Relaxed point defects in LuTa5C6 (C2/m)

Each is one defect in a periodic cell, named by the atoms that it adds and removes. Nearby atoms may have rearranged, and its site needn't be the most stable one. Unless it was free, the lattice is the bulk crystal's, which may come from another functional.

One interstitial H atom (C24HLu4Ta20), relaxed in r2SCAN with the lattice free:
49
Lattice="-4.6191 -4.7742 5.2235 9.2433 -0.0249 -10.4653 1.8341 -9.5542 10.4308" pbc="T T T"
Ta 8.283 -1.617 -7.855
C 9.214 -3.165 -6.599
C 6.453 -1.647 -6.591
Ta 7.368 -3.22 -5.226
C 8.275 -4.796 -3.931
C 5.568 -3.175 -3.896
Ta 6.428 -4.924 -2.754
Ta 9.222 -6.367 -2.638
Ta 3.727 -3.236 -2.636
C 10.133 -7.942 -1.376
C 7.361 -6.42 -1.374
C 1.834 -3.159 -1.371
C 4.681 -4.788 -1.346
Ta 8.29 -7.985 -0.013
Ta 5.526 -6.383 -0.05
Lu 2.768 -4.796 -0.023
Ta 0.021 -3.18 0.017
C 9.199 -9.57 1.295
C 6.5 -7.941 1.309
C 3.714 -6.428 1.324
C 0.874 -4.791 1.303
Ta 4.679 -8.005 2.549
Ta 7.372 -9.595 2.576
Ta 1.848 -6.343 2.585
Ta -0.913 -4.778 2.611
C 2.802 -7.871 3.837
C 5.587 -9.572 3.872
C -0.016 -6.419 3.866
C -2.729 -4.783 3.884
H 2.208 -8.759 4.19
Ta 6.466 -11.164 5.17
Lu 3.731 -9.576 5.218
Ta -1.852 -6.358 5.178
Lu 0.913 -4.771 5.205
Ta 0.81 -7.915 5.356
C 4.645 -11.205 6.544
C 1.795 -9.556 6.514
C -3.69 -6.421 6.541
C -0.932 -7.938 6.562
Ta 2.759 -11.129 7.815
Ta -0.003 -9.569 7.826
Ta -2.719 -8.002 7.806
C 0.889 -11.204 9.079
C -1.812 -9.566 9.116
Lu 1.828 -9.554 10.407
Ta -0.905 -11.108 10.451
C 0.01 -12.709 11.771
C -2.755 -11.176 11.776
Ta -1.844 -12.765 13.042
